Relaxed structures from a DFT study of Mg on Ga's site at the Ga core of the perfect 60° dislocation in GaAs (F-43m)

They can include metastable forms and reference structures, such as a clean host or a free molecule. Learned potentials proposed many of the starting structures, and made any amorphous part.

The defect in the dipole's cell (As288Ga287Mg, charge -1), relaxed in r2SCAN:
576
Lattice="18.9511 -19.7375 -0.8986 22.6495 19.7375 0.508 0 0 16.0337" pbc="T T T"
As 24.817 -0.433 -0.239
As 22.996 -3.706 -0.001
Ga 18.335 -2.882 -0.003
Ga 25.303 -2.884 0.035
Ga 23.179 -6.168 0.143
As 16.099 -3.755 0.086
As 20.644 -16.859 0.211
Ga 23.025 -16.022 0.208
As 23.191 -13.556 0.237
As 25.612 -10.268 0.233
Ga 20.926 -9.453 0.224
As 20.872 -6.993 0.163
As 27.97 -6.898 0.218
Ga 16.269 -6.195 0.224
As 30.408 -3.445 0.158
Ga 16.116 -16.041 0.27
As 16.273 -13.585 0.328
Ga 25.557 -12.757 0.253
Ga 18.577 -12.743 0.267
As 18.622 -10.288 0.268
Ga 27.959 -9.415 0.274
Ga 30.329 -5.959 0.259
Ga 14.071 -9.48 0.387
As 14.013 -7.058 0.391
Ga 11.646 -3.018 0.418
As 11.139 -0.643 0.388
As 11.788 -10.286 0.513
Ga 32.869 -2.772 0.463
Ga 9.476 -6.369 0.623
As 7.163 -7.047 0.727
As 9.472 -3.986 0.746
As 40.424 -0.436 0.666
As 33.486 -0.337 0.736
Ga 35.89 0.434 0.697
As 36.455 2.859 0.839
Ga 5.172 -2.854 0.878
Ga 1.195 0.443 1.049
Ga 32.146 3.977 1.009
Ga 34.447 7.046 0.962
As 5.71 -0.437 1.075
Ga 8.136 0.333 1.069
As 8.823 2.746 1.139
As 29.91 3.138 1.137
As 32.136 6.365 1.061
Ga 27.56 7.08 1.241
Ga 29.815 10.282 1.165
Ga 11.359 3.455 1.266
As 11.317 6.006 1.252
Ga 13.655 6.926 1.329
As 13.661 9.445 1.279
As 27.523 9.5 1.259
Ga 25.334 13.592 1.342
Ga 25.437 3.754 1.412
As 18.407 6.151 1.409
As 25.309 6.199 1.353
Ga 20.713 6.982 1.403
As 20.671 9.444 1.378
Ga 16.005 10.273 1.351
Ga 22.974 10.285 1.352
As 23.03 12.741 1.382
As 16.07 12.759 1.358
Ga 18.427 13.557 1.398
As 25.506 16.044 1.421
As 14.445 -0.544 1.545
As 16.254 2.833 1.463
As 23.206 2.86 1.501
Ga 18.557 3.685 1.491
As 18.628 16.021 1.461
Ga 20.997 16.863 1.468
As 21.361 -0.441 1.748
As 28.199 -0.293 1.726
Ga 16.675 0.384 1.668
Ga 23.621 0.418 1.724
As 19.515 -3.718 2.024
Ga 21.792 -2.885 1.984
As 26.548 -3.646 2.055
Ga 14.933 -2.93 2.072
Ga 30.209 0.919 2.053
Ga 19.532 -16.025 2.224
Ga 22.036 -12.737 2.242
As 22.088 -10.275 2.23
Ga 24.417 -9.456 2.226
As 17.42 -7.016 2.229
As 24.38 -6.99 2.162
Ga 19.699 -6.172 2.16
Ga 26.69 -6.1 2.183
Mg 28.998 -2.752 2.191
As 17.196 -16.887 2.26
As 19.706 -13.568 2.264
Ga 15.177 -12.735 2.347
As 29.123 -10.308 2.295
Ga 17.482 -9.462 2.277
As 31.483 -6.88 2.313
As 15.198 -10.299 2.376
Ga 12.872 -6.265 2.414
As 12.75 -3.852 2.401
Ga 10.64 -9.521 2.54
Ga 33.858 -6.116 2.457
As 34.014 -3.633 2.507
As 10.615 -7.122 2.599
Ga 36.441 -2.869 2.569
As 36.962 -0.436 2.687
Ga 39.342 0.417 2.678
Ga 6.076 -6.205 2.756
Ga 8.463 -3.093 2.793
Ga 32.521 0.708 2.777
As 6.161 -3.774 2.856
Ga 35.452 3.777 2.863
As 35.536 6.203 2.944
As 2.27 -0.412 3.047
As 33.163 3.064 2.979
As 9.05 -0.726 3.096
Ga 4.649 0.44 3.077
As 5.205 2.867 3.108
Ga 7.654 3.626 3.138
Ga 30.996 7.116 3.089
As 30.965 9.519 3.147
Ga 28.755 3.907 3.162
As 7.762 6.117 3.163
As 28.716 6.316 3.228
Ga 10.142 6.901 3.235
As 12.669 2.706 3.308
As 24.113 9.462 3.349
Ga 12.493 10.334 3.261
Ga 26.394 10.31 3.279
As 26.428 12.745 3.329
Ga 13.145 0.235 3.426
As 26.581 2.942 3.43
Ga 14.99 3.636 3.424
As 14.881 6.121 3.356
As 21.882 6.161 3.413
Ga 17.209 6.966 3.399
Ga 24.159 7.014 3.362
As 17.182 9.443 3.364
Ga 19.51 10.265 3.382
As 19.576 12.73 3.4
Ga 21.903 13.567 3.396
Ga 24.434 16.892 3.441
As 19.766 2.857 3.521
Ga 22.04 3.703 3.491
As 22.101 16.025 3.461
As 17.898 -0.447 3.72
Ga 20.159 0.408 3.712
Ga 27.026 0.525 3.693
As 24.814 -0.434 3.774
As 22.99 -3.708 4.033
Ga 18.335 -2.882 4.007
Ga 25.296 -2.887 3.996
Ga 23.18 -6.171 4.148
As 16.099 -3.756 4.095
As 20.644 -16.859 4.219
Ga 23.025 -16.022 4.216
As 23.191 -13.556 4.245
As 25.613 -10.268 4.239
Ga 20.926 -9.454 4.232
As 20.872 -6.994 4.173
As 27.973 -6.899 4.207
Ga 16.268 -6.196 4.233
Ga 16.116 -16.041 4.278
As 16.273 -13.586 4.337
Ga 25.557 -12.758 4.261
Ga 18.577 -12.743 4.276
As 18.622 -10.288 4.277
Ga 27.96 -9.415 4.277
Ga 30.343 -5.989 4.32
As 30.457 -3.478 4.286
Ga 14.068 -9.483 4.396
As 14.012 -7.06 4.4
Ga 11.646 -3.018 4.426
As 11.139 -0.643 4.397
As 11.785 -10.292 4.521
Ga 32.893 -2.779 4.55
Ga 9.476 -6.369 4.631
As 7.163 -7.048 4.735
As 40.424 -0.435 4.672
As 33.488 -0.332 4.739
Ga 35.892 0.435 4.701
As 9.472 -3.986 4.754
As 36.455 2.86 4.847
Ga 5.172 -2.854 4.886
Ga 32.134 3.962 5.011
Ga 34.442 7.039 4.97
As 5.709 -0.437 5.083
Ga 8.136 0.333 5.077
Ga 1.195 0.443 5.057
As 8.823 2.746 5.147
As 29.896 3.11 5.149
As 32.13 6.353 5.068
Ga 27.561 7.078 5.25
Ga 29.815 10.282 5.174
Ga 11.359 3.455 5.274
As 11.317 6.006 5.259
Ga 13.654 6.926 5.336
As 13.661 9.444 5.286
As 27.523 9.499 5.267
Ga 25.333 13.592 5.35
Ga 25.437 3.758 5.426
As 18.406 6.151 5.417
As 25.309 6.201 5.366
Ga 20.712 6.983 5.412
As 20.671 9.444 5.386
Ga 16.005 10.272 5.36
Ga 22.974 10.285 5.361
As 23.03 12.741 5.39
As 16.071 12.759 5.365
Ga 18.428 13.558 5.408
As 25.506 16.044 5.429
As 16.253 2.833 5.471
As 23.207 2.861 5.512
Ga 18.556 3.685 5.5
As 18.626 16.022 5.466
Ga 20.996 16.864 5.475
As 14.445 -0.545 5.553
Ga 16.675 0.384 5.676
Ga 23.62 0.419 5.732
As 21.361 -0.44 5.76
As 28.272 -0.378 5.752
As 19.51 -3.718 6.039
Ga 21.784 -2.883 6.002
As 26.622 -3.651 6.056
Ga 14.932 -2.93 6.082
Ga 29 -2.799 6.14
Ga 30.257 0.893 6.057
Ga 19.535 -16.022 6.232
Ga 22.04 -12.731 6.25
As 22.096 -10.266 6.238
Ga 24.428 -9.447 6.232
As 17.42 -7.015 6.238
As 24.396 -6.972 6.168
Ga 19.699 -6.172 6.169
Ga 26.729 -6.128 6.188
As 17.199 -16.884 6.268
As 19.71 -13.564 6.272
As 29.122 -10.314 6.302
Ga 17.483 -9.461 6.286
As 31.498 -6.915 6.341
Ga 15.178 -12.733 6.355
As 15.198 -10.298 6.385
Ga 12.871 -6.266 6.422
As 12.75 -3.853 6.41
Ga 10.639 -9.523 6.548
Ga 33.87 -6.132 6.474
As 34.058 -3.648 6.54
As 10.614 -7.124 6.608
Ga 36.471 -2.869 6.59
As 36.967 -0.432 6.694
Ga 39.346 0.419 6.686
Ga 6.076 -6.205 6.763
Ga 8.462 -3.093 6.8
Ga 32.56 0.721 6.785
As 6.16 -3.774 6.864
Ga 35.456 3.783 6.87
As 33.165 3.079 6.987
As 35.537 6.207 6.953
As 9.049 -0.726 7.104
As 2.27 -0.412 7.055
Ga 4.649 0.439 7.085
As 5.205 2.866 7.116
Ga 7.654 3.624 7.146
Ga 30.995 7.112 7.096
Ga 28.757 3.901 7.172
As 7.761 6.115 7.171
As 28.716 6.31 7.235
Ga 10.141 6.896 7.242
As 30.965 9.515 7.155
As 12.668 2.706 7.316
Ga 12.499 10.307 7.28
Ga 26.394 10.309 7.287
As 26.428 12.745 7.337
Ga 13.144 0.235 7.434
As 26.596 2.908 7.425
Ga 14.989 3.635 7.432
As 14.88 6.12 7.364
As 21.882 6.16 7.421
Ga 17.208 6.965 7.407
Ga 24.159 7.013 7.373
As 17.183 9.441 7.372
As 24.112 9.462 7.358
Ga 19.511 10.264 7.391
As 19.577 12.729 7.408
Ga 21.904 13.568 7.404
Ga 24.435 16.892 7.449
As 19.765 2.857 7.53
Ga 22.039 3.702 7.5
As 22.101 16.025 7.468
As 17.898 -0.447 7.729
Ga 20.159 0.409 7.722
Ga 27.052 0.485 7.711
As 24.826 -0.437 7.78
As 23.024 -3.706 8.027
Ga 18.333 -2.881 8.02
Ga 25.339 -2.875 8.02
As 16.097 -3.755 8.106
As 20.645 -16.858 8.228
Ga 23.025 -16.022 8.224
As 25.611 -10.271 8.248
Ga 20.93 -9.451 8.24
As 20.878 -6.99 8.18
As 27.965 -6.918 8.224
Ga 16.268 -6.196 8.242
Ga 23.188 -6.169 8.156
As 30.348 -3.441 8.234
Ga 16.119 -16.038 8.286
As 16.275 -13.583 8.345
As 23.191 -13.556 8.254
Ga 25.556 -12.76 8.269
Ga 18.579 -12.741 8.284
As 18.625 -10.285 8.285
Ga 27.96 -9.434 8.288
Ga 30.312 -5.998 8.298
Ga 14.069 -9.482 8.404
As 14.012 -7.06 8.409
Ga 11.644 -3.019 8.434
As 11.138 -0.644 8.404
As 11.785 -10.291 8.529
Ga 32.886 -2.748 8.518
Ga 9.475 -6.37 8.639
As 7.162 -7.05 8.743
As 40.426 -0.434 8.682
Ga 35.908 0.44 8.71
As 9.47 -3.987 8.762
As 33.498 -0.32 8.751
Ga 5.173 -2.854 8.893
As 36.458 2.865 8.855
Ga 32.135 3.966 9.024
Ga 34.443 7.04 8.979
As 5.709 -0.437 9.091
Ga 8.135 0.333 9.086
Ga 1.197 0.444 9.066
As 32.13 6.356 9.078
As 8.822 2.745 9.156
As 29.898 3.113 9.162
Ga 29.814 10.28 9.181
Ga 11.358 3.453 9.283
As 11.316 6.003 9.268
Ga 13.656 6.917 9.349
Ga 27.56 7.075 9.257
As 13.666 9.432 9.302
As 27.522 9.496 9.275
Ga 25.448 3.736 9.426
As 18.406 6.15 9.425
As 25.313 6.185 9.368
Ga 20.712 6.981 9.42
As 20.672 9.443 9.394
Ga 16.009 10.264 9.371
Ga 22.974 10.286 9.369
As 23.032 12.742 9.398
As 16.078 12.751 9.38
Ga 18.434 13.554 9.419
Ga 25.335 13.592 9.358
As 25.508 16.044 9.436
As 16.252 2.832 9.479
As 23.211 2.857 9.518
Ga 18.554 3.684 9.508
As 18.641 16.018 9.484
Ga 21.007 16.864 9.488
As 14.443 -0.544 9.561
Ga 16.673 0.384 9.684
Ga 23.628 0.415 9.746
As 21.367 -0.442 9.765
As 28.272 -0.363 9.784
As 19.525 -3.716 10.042
Ga 21.805 -2.883 10.004
As 26.611 -3.654 10.083
Ga 14.928 -2.93 10.09
Ga 30.265 0.901 10.075
Ga 19.535 -16.022 10.24
As 22.096 -10.266 10.247
Ga 24.428 -9.448 10.243
As 17.423 -7.013 10.245
As 24.395 -6.973 10.18
Ga 19.703 -6.17 10.177
Ga 26.726 -6.134 10.206
Ga 28.961 -2.775 10.153
As 17.199 -16.883 10.277
As 19.711 -13.563 10.28
Ga 22.041 -12.731 10.259
As 29.122 -10.316 10.314
Ga 17.485 -9.46 10.294
As 31.485 -6.892 10.334
Ga 15.18 -12.731 10.364
As 15.2 -10.296 10.393
Ga 12.87 -6.266 10.43
As 12.747 -3.853 10.418
Ga 33.863 -6.126 10.475
As 34.026 -3.64 10.529
Ga 10.639 -9.522 10.557
As 10.614 -7.124 10.616
Ga 36.46 -2.866 10.589
As 36.968 -0.432 10.705
Ga 39.349 0.42 10.695
Ga 6.076 -6.206 10.772
Ga 8.462 -3.094 10.809
Ga 32.566 0.725 10.801
As 6.16 -3.774 10.873
Ga 35.459 3.785 10.88
As 33.168 3.083 10.998
As 35.539 6.209 10.961
As 9.049 -0.726 11.113
As 2.272 -0.411 11.064
Ga 4.649 0.439 11.094
As 5.205 2.866 11.125
Ga 30.994 7.114 11.106
Ga 7.654 3.624 11.155
Ga 28.756 3.904 11.185
As 7.761 6.115 11.18
As 28.715 6.313 11.244
As 30.964 9.516 11.163
As 12.668 2.705 11.326
Ga 10.142 6.894 11.252
Ga 12.494 10.316 11.281
Ga 26.394 10.309 11.294
As 26.428 12.745 11.345
Ga 13.144 0.234 11.443
As 26.595 2.91 11.438
Ga 14.99 3.631 11.441
As 14.883 6.115 11.374
As 21.883 6.158 11.427
Ga 17.21 6.961 11.417
Ga 24.159 7.011 11.373
As 17.187 9.437 11.382
As 24.113 9.46 11.363
Ga 19.514 10.261 11.399
As 19.582 12.726 11.418
Ga 21.908 13.566 11.413
As 19.765 2.856 11.535
Ga 22.04 3.7 11.507
As 22.111 16.024 11.478
Ga 24.441 16.892 11.458
As 17.897 -0.447 11.734
Ga 20.159 0.408 11.727
Ga 27.052 0.49 11.749
As 24.826 -0.435 11.796
As 23.023 -3.705 12.041
Ga 18.333 -2.882 12.02
As 16.098 -3.755 12.109
Ga 25.338 -2.873 12.054
As 20.645 -16.858 12.237
Ga 23.025 -16.022 12.233
Ga 20.93 -9.45 12.249
As 20.878 -6.99 12.189
As 27.964 -6.916 12.238
Ga 16.268 -6.195 12.249
Ga 23.188 -6.168 12.17
As 30.342 -3.434 12.214
Ga 16.12 -16.038 12.295
As 23.191 -13.555 12.263
Ga 25.556 -12.76 12.279
Ga 18.58 -12.741 12.292
As 18.625 -10.285 12.293
As 25.611 -10.27 12.259
Ga 27.959 -9.433 12.3
Ga 30.311 -5.991 12.307
As 16.276 -13.583 12.353
Ga 14.069 -9.481 12.412
As 14.012 -7.059 12.416
Ga 11.644 -3.018 12.443
As 11.138 -0.643 12.413
As 11.785 -10.29 12.538
Ga 32.884 -2.747 12.526
Ga 9.475 -6.369 12.648
As 40.426 -0.434 12.691
Ga 35.906 0.439 12.722
As 7.163 -7.048 12.752
As 9.471 -3.986 12.771
As 33.497 -0.32 12.764
Ga 5.173 -2.854 12.903
As 36.459 2.865 12.864
Ga 32.136 3.968 13.035
Ga 34.443 7.041 12.988
As 5.71 -0.437 13.1
Ga 8.136 0.333 13.094
Ga 1.196 0.444 13.074
As 32.13 6.358 13.087
As 8.823 2.745 13.165
As 29.899 3.116 13.172
Ga 29.815 10.282 13.19
Ga 11.359 3.453 13.292
As 11.317 6.004 13.278
Ga 27.56 7.081 13.264
As 13.665 9.436 13.302
As 27.522 9.501 13.282
Ga 25.437 3.755 13.427
As 18.408 6.149 13.434
As 25.309 6.198 13.373
Ga 13.656 6.919 13.353
Ga 20.713 6.981 13.428
As 20.673 9.442 13.403
Ga 16.008 10.267 13.375
Ga 22.976 10.283 13.376
As 23.032 12.74 13.407
As 16.076 12.753 13.381
Ga 18.433 13.555 13.423
Ga 25.335 13.592 13.367
As 25.508 16.043 13.447
As 16.254 2.832 13.488
As 23.207 2.858 13.524
Ga 18.557 3.683 13.517
As 18.641 16.019 13.48
Ga 21.007 16.864 13.489
As 14.445 -0.544 13.569
Ga 16.676 0.383 13.692
As 21.359 -0.441 13.77
As 28.263 -0.362 13.812
Ga 23.619 0.415 13.759
As 19.511 -3.718 14.045
Ga 21.785 -2.884 14.007
As 26.62 -3.645 14.106
Ga 14.932 -2.93 14.097
Ga 30.254 0.903 14.087
Ga 19.534 -16.022 14.249
As 24.396 -6.97 14.191
Ga 19.699 -6.172 14.184
Ga 26.727 -6.123 14.223
Ga 28.996 -2.782 14.174
As 17.198 -16.884 14.286
As 19.71 -13.564 14.289
Ga 22.04 -12.731 14.268
As 22.096 -10.266 14.256
As 29.122 -10.312 14.324
Ga 17.483 -9.461 14.302
Ga 24.428 -9.445 14.254
As 17.42 -7.015 14.253
As 31.49 -6.902 14.333
Ga 15.18 -12.732 14.372
As 15.199 -10.297 14.401
Ga 12.872 -6.264 14.439
As 12.75 -3.852 14.426
Ga 33.865 -6.125 14.477
As 34.054 -3.643 14.521
Ga 10.64 -9.52 14.565
As 10.615 -7.122 14.624
Ga 36.468 -2.869 14.587
As 36.966 -0.433 14.715
Ga 39.346 0.42 14.705
Ga 6.076 -6.205 14.781
Ga 8.463 -3.093 14.819
Ga 32.556 0.724 14.814
As 6.161 -3.774 14.882
Ga 35.459 3.784 14.889
As 33.169 3.082 15.006
As 35.539 6.208 14.97
As 9.05 -0.726 15.121
As 2.27 -0.412 15.073
Ga 4.649 0.439 15.102
As 5.205 2.866 15.133
Ga 30.996 7.118 15.115
Ga 7.654 3.624 15.164
Ga 28.756 3.914 15.191
As 7.762 6.116 15.188
As 30.966 9.52 15.172
As 12.669 2.706 15.334
As 28.715 6.322 15.25
Ga 10.141 6.898 15.261
Ga 12.496 10.317 15.282
Ga 26.394 10.309 15.304
As 26.581 2.947 15.434
Ga 14.991 3.635 15.45
As 14.881 6.12 15.382
As 21.883 6.16 15.437
Ga 17.209 6.965 15.424
Ga 24.159 7.012 15.385
As 17.184 9.441 15.39
As 24.113 9.461 15.373
Ga 19.512 10.263 15.407
As 19.578 12.729 15.426
As 26.428 12.745 15.354
Ga 21.904 13.567 15.421
Ga 13.146 0.235 15.452
As 19.766 2.856 15.545
Ga 22.04 3.702 15.515
As 22.102 16.025 15.487
Ga 24.435 16.892 15.467
As 17.898 -0.447 15.744
Ga 20.159 0.408 15.737
Ga 27.023 0.547 15.754
